Relaxed structures: P63/mmc Ti3Al(0001) on P-3m1 CaCd2P2(0001)

4 cells of Ti3Al(0001) on 7 of CaCd2P2(0001), with [1-210] along [5-4-10]; the film is strained by −1.4% and −1.4% in the plane and +0.8% along its normal. The learned potential PET-MAD placed the film on the substrate, for up to three pairs of terminations. DFT then relaxed up to 6 Å on each side of the interface, with the rest of the substrate held and the rest of the film rigid, and the same atoms of each slab alone.

The interface (20 Al, 28 Ca, 56 Cd, 56 P and 60 Ti atoms), relaxed in r2SCAN+rVV10:
220
Lattice="-2.1387 11.1129 0 -8.5548 -7.4086 0 0 0 51.2" pbc="T T F"
Cd -8.557 -2.467 6.885
Cd -4.28 -2.467 6.885
Cd -6.419 1.237 6.885
Cd -2.141 1.237 6.885
Cd -8.557 4.941 6.885
Cd -4.28 4.941 6.885
Cd -2.141 8.646 6.885
P -8.559 -4.937 7.424
P -6.42 -1.233 7.424
P -2.143 -1.233 7.424
P -8.559 2.471 7.424
P -4.281 2.471 7.424
P -6.42 6.176 7.424
P -2.143 6.176 7.424
Ca -6.416 -3.702 9.207
Ca -8.554 0.002 9.207
Ca -4.277 0.002 9.207
Ca 0 0.002 9.207
Ca -6.416 3.706 9.207
Ca -2.138 3.706 9.207
Ca -4.277 7.411 9.207
P -8.555 -2.469 10.866
P -4.277 -2.469 10.866
P -6.416 1.235 10.866
P -2.139 1.235 10.866
P -8.555 4.939 10.866
P -4.277 4.939 10.866
P -2.139 8.644 10.866
Cd -8.555 -4.939 11.702
Cd -6.416 -1.235 11.702
Cd -2.139 -1.235 11.702
Cd -8.555 2.469 11.702
Cd -4.277 2.47 11.702
Cd -6.416 6.174 11.702
Cd -2.139 6.174 11.702
Cd -8.555 -2.47 13.634
Cd -4.277 -2.47 13.634
Cd -6.416 1.235 13.634
Cd -2.139 1.235 13.634
Cd -8.555 4.939 13.634
Cd -4.277 4.939 13.634
Cd -2.139 8.643 13.634
P -8.555 -4.939 14.493
P -6.416 -1.235 14.493
P -2.139 -1.235 14.493
P -8.555 2.469 14.493
P -4.277 2.47 14.493
P -6.416 6.174 14.493
P -2.139 6.174 14.493
Ca -6.416 -3.704 16.174
Ca -8.555 0 16.174
Ca -4.277 0 16.174
Ca 0 0 16.174
Ca -6.416 3.704 16.174
Ca -2.139 3.704 16.174
Ca -4.277 7.409 16.174
P -8.555 -2.47 17.854
P -4.277 -2.47 17.854
P -6.416 1.235 17.854
P -2.139 1.235 17.854
P -8.555 4.939 17.854
P -4.277 4.939 17.854
P -2.139 8.643 17.854
Cd -8.555 -4.939 18.713
Cd -6.416 -1.235 18.713
Cd -2.139 -1.235 18.713
Cd -8.555 2.469 18.713
Cd -4.277 2.47 18.713
Cd -6.416 6.174 18.713
Cd -2.139 6.174 18.713
Cd -8.555 -2.47 20.645
Cd -4.277 -2.47 20.645
Cd -6.416 1.235 20.645
Cd -2.139 1.235 20.645
Cd -8.555 4.939 20.645
Cd -4.277 4.939 20.645
Cd -2.139 8.643 20.645
P -8.555 -4.939 21.504
P -6.416 -1.235 21.504
P -2.139 -1.235 21.504
P -8.555 2.469 21.504
P -4.277 2.47 21.504
P -6.416 6.174 21.504
P -2.139 6.174 21.504
Ca -6.416 -3.704 23.184
Ca -8.555 0 23.184
Ca -4.277 0 23.184
Ca 0 0 23.184
Ca -6.416 3.704 23.184
Ca -2.139 3.704 23.184
Ca -4.277 7.409 23.184
P -8.555 -2.47 24.865
P -4.277 -2.47 24.865
P -6.416 1.235 24.865
P -2.139 1.235 24.865
P -8.555 4.939 24.865
P -4.277 4.939 24.865
P -2.139 8.643 24.865
Cd -8.555 -4.939 25.724
Cd -6.416 -1.235 25.724
Cd -2.139 -1.235 25.724
Cd -8.555 2.469 25.724
Cd -4.277 2.47 25.724
Cd -6.416 6.174 25.724
Cd -2.139 6.174 25.724
Cd -8.555 -2.47 27.656
Cd -4.277 -2.47 27.656
Cd -6.416 1.235 27.656
Cd -2.139 1.235 27.656
Cd -8.555 4.939 27.656
Cd -4.277 4.939 27.656
Cd -2.139 8.643 27.656
P -4.285 2.49 28.439
P -8.544 -4.929 28.508
P -6.411 -1.231 28.47
P -8.588 2.488 28.545
P -2.149 6.164 28.501
P -2.107 -1.258 28.571
P -6.388 6.178 28.571
Ca -6.394 -3.595 29.965
Ca -4.147 0.108 30.012
Ca -2.198 3.605 30.012
Ca -6.467 3.69 30.196
Ca -8.556 -7.293 30.319
Ca -4.157 7.355 30.428
Ca -8.838 -0.328 30.56
P -6.474 1.025 31.104
P -2.24 1.44 31.936
Cd -8.594 -4.485 32.536
Cd -2.711 5.352 32.525
Cd -7.976 6.006 32.513
Cd -4.684 2.098 32.623
Cd -2.133 -1.01 32.742
Cd -5.756 -0.867 32.743
P -2.157 8.177 32.703
Cd -8.133 1.895 32.768
P -5.668 7.817 32.793
P -8.318 -1.824 33.06
P -9.739 3.915 33.052
P -6.104 4.327 33.077
Ti -2.548 2.204 34.549
Ti -3.75 7.836 34.731
Ti -9.593 -0.462 34.809
Ti -5.833 6.111 34.836
Ti -4.229 -2.261 34.878
Ti -10.127 2.272 34.909
Ti -7.995 4.1 34.945
Ti -8.503 -6.084 35
Ti -9.116 -3.173 35.037
Al -6.41 -4.155 35.085
Ti -6.999 -1.38 35.145
Ti -4.678 0.509 35.148
Ti -5.263 3.235 35.117
Al -3.197 5.068 35.133
Al -7.392 1.352 35.219
Al -2.107 -0.475 35.288
Al -5.298 7.582 37.236
Ti -7.954 -4.467 37.32
Ti -5.843 -2.667 37.309
Al -8.557 -1.694 37.338
Ti -9.029 1.071 37.339
Ti -1.579 1.102 37.322
Al -9.589 3.846 37.299
Ti -2.164 3.855 37.315
Ti -4.785 4.865 37.335
Ti -7.449 5.723 37.289
Ti -2.643 6.628 37.283
Ti -3.156 9.403 37.346
Ti -3.714 -0.792 37.391
Ti -6.345 0.189 37.377
Al -4.213 2.022 37.35
Ti -6.915 2.917 37.359
Ti -8.493 -6.038 39.648
Al -6.377 -4.162 39.647
Ti -9.041 -3.204 39.648
Ti -4.215 -2.334 39.648
Ti -6.945 -1.392 39.648
Ti -9.562 -0.482 39.648
Al -2.099 -0.458 39.647
Ti -4.763 0.501 39.648
Al -7.446 1.394 39.647
Ti -2.668 2.313 39.648
Ti -10.11 2.353 39.648
Ti -5.285 3.223 39.648
Ti -8.014 4.165 39.648
Al -3.169 5.098 39.647
Ti -5.833 6.057 39.648
Ti -3.737 7.869 39.648
Al -8.516 -1.692 41.95
Al -4.239 2.013 41.95
Al -9.585 3.865 41.95
Al -5.308 7.569 41.95
Ti -7.958 -4.463 42
Ti -5.849 -2.639 42.002
Ti -3.681 -0.758 42
Ti -6.392 0.179 42.002
Ti -9.028 1.094 42
Ti -1.571 1.065 42.002
Ti -6.918 2.917 42.002
Ti -2.114 3.883 42.002
Ti -4.75 4.798 42
Ti -7.461 5.735 42.002
Ti -2.641 6.621 42.002
Ti -3.183 9.44 42.002
Ti -9.021 -3.158 44.247
Ti -4.743 0.547 44.247
Ti -10.09 2.399 44.247
Ti -5.812 6.103 44.247
Ti -8.456 -6.091 44.252
Ti -4.179 -2.387 44.252
Ti -7.002 -1.407 44.254
Ti -9.525 -0.534 44.252
Ti -2.725 2.297 44.254
Ti -5.248 3.17 44.252
Ti -8.072 4.15 44.254
Ti -3.794 7.854 44.254
Al -6.377 -4.169 44.351
Al -2.1 -0.464 44.351
Al -7.446 1.388 44.351
Al -3.169 5.092 44.351

The strained slab of P63/mmc Ti3Al(0001) alone (20 Al and 60 Ti atoms), relaxed in r2SCAN+rVV10:
80
Lattice="-2.1387 11.1129 0 -8.5548 -7.4086 0 0 0 23.04" pbc="T T F"
Al -6.348 -4.148 6.824
Al -2.069 -0.443 6.824
Al -7.416 1.408 6.824
Al -3.14 5.114 6.824
Ti -8.456 -6.034 6.934
Ti -9.007 -3.178 6.922
Ti -4.18 -2.327 6.935
Ti -6.926 -1.378 6.933
Ti -9.526 -0.476 6.935
Ti -4.726 0.527 6.922
Ti -2.647 2.329 6.935
Ti -10.073 2.378 6.922
Ti -5.249 3.228 6.935
Ti -7.993 4.179 6.934
Ti -5.798 6.085 6.921
Ti -3.718 7.884 6.934
Ti -7.923 -4.454 9.165
Ti -5.822 -2.633 9.168
Al -8.486 -1.681 9.207
Ti -3.644 -0.749 9.165
Ti -6.367 0.193 9.165
Ti -8.991 1.103 9.165
Ti -1.544 1.072 9.167
Al -4.209 2.024 9.207
Ti -6.891 2.923 9.168
Al -9.556 3.876 9.207
Ti -2.091 3.898 9.166
Ti -4.715 4.807 9.165
Ti -7.437 5.75 9.165
Ti -2.614 6.628 9.167
Al -5.279 7.58 9.207
Ti -3.159 9.454 9.165
Ti -8.463 -6.025 11.521
Al -6.347 -4.149 11.52
Ti -9.011 -3.19 11.521
Ti -4.186 -2.321 11.521
Ti -6.915 -1.378 11.521
Ti -9.532 -0.469 11.521
Al -2.069 -0.445 11.52
Ti -4.733 0.514 11.521
Al -7.416 1.407 11.52
Ti -2.638 2.326 11.521
Ti -10.08 2.366 11.521
Ti -5.255 3.236 11.521
Ti -7.984 4.178 11.521
Al -3.139 5.111 11.52
Ti -5.803 6.07 11.521
Ti -3.707 7.882 11.521
Al -8.486 -1.678 13.823
Al -4.209 2.026 13.823
Al -9.555 3.878 13.823
Al -5.278 7.582 13.823
Ti -7.928 -4.449 13.873
Ti -5.819 -2.626 13.876
Ti -3.651 -0.745 13.873
Ti -6.362 0.192 13.875
Ti -8.998 1.107 13.873
Ti -1.541 1.078 13.876
Ti -6.888 2.93 13.876
Ti -2.084 3.896 13.875
Ti -4.721 4.811 13.873
Ti -7.431 5.749 13.875
Ti -2.611 6.635 13.876
Ti -3.154 9.453 13.875
Ti -8.426 -6.078 16.125
Ti -8.991 -3.144 16.12
Ti -4.149 -2.373 16.125
Ti -6.972 -1.394 16.127
Ti -9.495 -0.521 16.125
Ti -4.713 0.56 16.12
Ti -2.695 2.311 16.127
Ti -10.06 2.412 16.12
Ti -5.218 3.183 16.125
Ti -8.042 4.163 16.127
Ti -5.782 6.116 16.12
Ti -3.764 7.867 16.127
Al -6.347 -4.155 16.224
Al -2.07 -0.451 16.224
Al -7.416 1.401 16.224
Al -3.139 5.105 16.224
